Relaxed surfaces of RbErZnSe3 (Cmcm)

Miller indices refer to the conventional cell with roughly a = 4.1 Å, b = 15.7 Å, c = 10.9 Å. A slab's termination, or an adsorbate's site, needn't be the most stable one. Unless it was free, the lattice is the bulk crystal's, which may come from another functional.

A (010) slab (4 Er, 4 Rb, 12 Se and 4 Zn atoms), relaxed in r2SCAN+rVV10:
24
Lattice="4.0818 0 0 0 10.7697 0 0 0 31.1114" pbc="T T F"
Rb 0 2.692 8.309
Se 2.041 0.645 9.952
Se 2.041 4.74 9.952
Se 0 8.077 10.841
Zn 2.041 2.692 11.274
Er 0 5.437 11.815
Er 0 10.717 11.815
Zn 2.041 8.077 12.316
Se 0 2.692 12.721
Se 2.041 6.029 13.655
Se 2.041 10.125 13.655
Rb 2.041 2.692 15.48
Rb 0 8.077 15.631
Se 0 0.644 17.457
Se 0 4.74 17.457
Se 2.041 8.077 18.39
Zn 0 2.692 18.795
Er 2.041 0.052 19.296
Er 2.041 5.332 19.296
Zn 0 8.077 19.838
Se 2.041 2.692 20.27
Se 0 6.03 21.159
Se 0 10.124 21.159
Rb 2.041 8.077 22.803

A (130) slab (8 Er, 8 Rb, 24 Se and 8 Zn atoms), relaxed in r2SCAN+rVV10:
48
Lattice="9.693 0 0 0 10.7697 0 0 0 27.8046" pbc="T T F"
Rb 0.404 2.692 8.399
Zn 6.316 2.692 8.406
Se 7.244 0.581 8.61
Se 7.244 4.804 8.61
Se 3.865 2.692 8.689
Er 4.692 0.013 9.458
Er 4.692 5.371 9.458
Rb 8.747 8.077 9.54
Se 1.93 5.954 9.554
Se 5.228 8.077 9.597
Se 1.93 10.201 9.554
Zn 2.844 8.077 10.265
Zn 3.719 2.692 11.194
Rb 7.599 2.692 11.656
Se 1.289 2.692 11.779
Se 4.731 0.659 12.085
Se 4.731 4.726 12.085
Er 1.939 5.404 12.333
Er 1.939 10.751 12.333
Se 8.921 6.014 12.695
Se 8.921 10.14 12.695
Se 2.648 8.077 12.863
Rb 6.101 8.077 12.904
Zn 0.206 8.077 13.488
Zn 1.132 2.692 14.316
Rb 4.93 2.692 14.901
Se 8.383 2.692 14.942
Se 2.109 0.629 15.11
Se 2.109 4.756 15.11
Er 9.091 0.019 15.471
Er 9.091 5.366 15.471
Se 6.3 6.044 15.72
Se 6.3 10.111 15.72
Se 0.048 8.077 16.025
Rb 3.432 8.077 16.148
Zn 7.312 8.077 16.611
Zn 8.186 2.692 17.54
Se 5.802 2.692 18.207
Se 9.101 0.569 18.251
Rb 2.284 2.692 18.265
Se 9.101 4.816 18.251
Er 6.338 5.398 18.346
Er 6.338 10.756 18.346
Se 7.165 8.077 19.115
Se 3.787 5.966 19.194
Se 3.787 10.188 19.194
Rb 0.933 8.077 19.406
Zn 4.714 8.077 19.398

A (011) slab (6 Er, 6 Rb, 18 Se and 6 Zn atoms), relaxed in r2SCAN+rVV10:
36
Lattice="4.0818 0 0 0 18.4892 0 0 0 29.7254" pbc="T T F"
Zn 0 0.892 8.265
Se 2.041 2.105 8.584
Se 0 17.12 8.921
Se 2.041 7.198 9.9
Rb 0 4.3 10.447
Er 2.041 18.299 10.467
Er 0 9.093 10.597
Se 2.041 10.918 10.721
Rb 0 13.604 10.71
Se 0 0.987 12.079
Se 2.041 16.005 12.15
Zn 2.041 7.008 12.294
Zn 0 17.24 13
Se 0 8.244 13.216
Se 2.041 4.796 13.269
Se 0 13.304 14.306
Rb 2.041 10.511 14.771
Er 0 5.943 14.863
Er 2.041 15.187 14.863
Rb 2.041 1.375 14.954
Se 0 17.071 15.419
Se 0 3.642 16.51
Se 2.041 7.09 16.456
Zn 0 13.135 16.726
Zn 2.041 4.878 17.431
Se 0 10.899 17.646
Se 2.041 14.37 17.576
Se 2.041 0.968 19.004
Rb 0 16.771 19.016
Er 0 2.792 19.128
Rb 0 7.586 19.278
Er 2.041 12.076 19.259
Se 2.041 4.688 19.826
Se 0 13.255 20.804
Se 2.041 9.781 21.141
Zn 0 10.994 21.461

A (041) slab (6 Er, 6 Rb, 18 Se and 6 Zn atoms), relaxed in r2SCAN+rVV10 with the first 17 atoms held:
36
Lattice="4.0818 0 0 2.0409 22.8125 0 0 0 29.481" pbc="T T F"
Se 2.041 20.434 12.436
Se 2.041 14.755 12.505
Er 2.041 17.594 12.471
Se 4.082 11.302 12.694
Rb 4.082 3.676 13.444
Zn 4.082 15.248 13.92
Se 4.082 7.407 14.053
Er 2.041 12.51 14.244
Se 4.082 17.613 14.436
Zn 4.082 9.772 14.568
Rb 4.082 21.344 15.045
Se 4.082 13.718 15.795
Er 2.041 7.426 16.018
Se 2.041 10.265 15.984
Se 2.041 4.586 16.053
Se 4.082 1.133 16.242
Rb 2.041 16.32 16.991
Rb 2.041 19.106 8.246
Se 4.082 21.627 9.162
Se 4.082 17.683 10.446
Er 2.041 22.73 10.886
Zn 4.082 20.019 11.017
Rb 2.041 8.885 11.802
Se 2.041 1.443 11.854
Zn 4.082 5.034 17.432
Se 2.041 20.013 17.504
Er 2.041 2.214 17.835
Se 4.082 7.417 17.962
Zn 2.041 22.35 18.153
Se 4.082 3.549 19.328
Se 2.041 0.046 19.534
Er 4.082 19.998 19.536
Se 4.082 16.986 19.649
Rb 2.041 6.019 20.274
Zn 2.041 17.789 20.611
Se 2.041 19.973 21.44
